Relaxed structures: Pbca PdS2(001) on I41/a BaWO4(001)

1 cell of PdS2(001) on 1 of BaWO4(001), with [010] along [100]; the film is strained by +2.4% and +0.9% in the plane and −3.8% along its normal. The learned potential PET-MAD placed the film on the substrate, for up to three pairs of terminations. DFT then relaxed up to 6 Å on each side of the interface, with the rest of the substrate held and the rest of the film rigid, and the same atoms of each slab alone.

The interface (6 Ba, 24 O, 12 Pd, 24 S and 6 W atoms), relaxed in r2SCAN+rVV10:
72
Lattice="5.609 0 0 0 5.609 0 0 0 53.76" pbc="T T F"
O 4.385 2.014 7.426
O 1.208 3.602 7.426
Ba 2.805 5.607 8.346
W 5.605 2.802 8.431
O 0.81 1.493 9.365
O 4.795 4.106 9.376
O 3.533 1.507 10.502
O 2.076 4.098 10.5
Ba 0.001 0 11.488
W 2.805 2.803 11.489
O 1.509 2.088 12.487
O 4.1 3.521 12.487
O 4.1 0.717 13.627
O 1.509 4.892 13.627
W 2.804 0 14.627
Ba 0 2.804 14.627
O 2.088 1.295 15.627
O 3.521 4.314 15.627
O 4.892 1.295 16.767
O 0.717 4.314 16.767
W 0 0 17.767
Ba 2.804 2.804 17.767
O 1.295 0.717 18.767
O 4.314 4.892 18.767
O 4.314 2.088 19.907
O 1.295 3.521 19.907
Ba 2.803 0.003 20.89
W 5.608 2.806 20.906
O 0.729 1.514 21.899
O 4.869 4.094 21.898
O 3.596 1.504 23
O 1.991 4.102 22.977
W 2.786 2.808 23.939
Ba 5.599 5.608 24.025
O 1.554 2.037 24.951
O 3.999 3.593 24.96
S 4.121 0.739 27.082
S 1.314 4.769 27.102
Pd 1.938 1.354 27.666
Pd 4.746 4.154 27.677
S 5.372 1.958 28.239
S 2.567 3.545 28.239
S 2.543 0.75 30.72
S 5.345 4.764 30.722
Pd 4.725 1.354 31.304
Pd 1.92 4.16 31.304
S 1.3 1.96 31.889
S 4.102 3.554 31.891
S 4.097 0.75 34.356
S 1.299 4.764 34.355
Pd 1.915 1.353 34.936
Pd 4.722 4.157 34.936
S 5.342 1.958 35.517
S 2.535 3.551 35.519
S 2.538 0.747 37.99
S 5.346 4.762 37.989
Pd 4.723 1.354 38.568
Pd 1.919 4.159 38.57
S 1.3 1.96 39.148
S 4.102 3.554 39.15
S 4.097 0.75 41.615
S 1.299 4.764 41.614
Pd 1.915 1.353 42.195
Pd 4.722 4.157 42.195
S 5.341 1.96 42.77
S 2.537 3.553 42.772
S 2.53 0.746 45.232
S 5.334 4.764 45.23
Pd 4.716 1.362 45.766
Pd 1.912 4.146 45.769
S 1.284 1.955 46.389
S 4.089 3.553 46.39

The strained slab of Pbca PdS2(001) alone (12 Pd and 24 S atoms), relaxed in r2SCAN+rVV10:
36
Lattice="5.609 0 0 0 5.609 0 0 0 33.6" pbc="T T F"
S 4.083 0.746 7.13
S 1.278 4.77 7.13
Pd 1.91 1.341 7.761
Pd 4.714 4.175 7.761
S 5.335 1.962 8.296
S 2.53 3.554 8.296
S 2.531 0.752 10.771
S 5.334 4.768 10.773
Pd 4.713 1.359 11.351
Pd 1.908 4.161 11.351
S 1.288 1.963 11.935
S 4.09 3.558 11.938
S 4.084 0.754 14.403
S 1.286 4.767 14.402
Pd 1.903 1.357 14.983
Pd 4.709 4.161 14.983
S 5.329 1.961 15.563
S 2.523 3.555 15.565
S 2.526 0.75 18.037
S 5.334 4.765 18.036
Pd 4.711 1.357 18.614
Pd 1.907 4.162 18.617
S 1.288 1.963 19.194
S 4.09 3.558 19.197
S 4.084 0.754 21.662
S 1.286 4.767 21.661
Pd 1.903 1.357 22.242
Pd 4.709 4.161 22.242
S 5.328 1.963 22.817
S 2.525 3.557 22.819
S 2.518 0.75 25.279
S 5.321 4.767 25.277
Pd 4.704 1.366 25.812
Pd 1.899 4.15 25.816
S 1.271 1.959 26.436
S 4.077 3.556 26.436
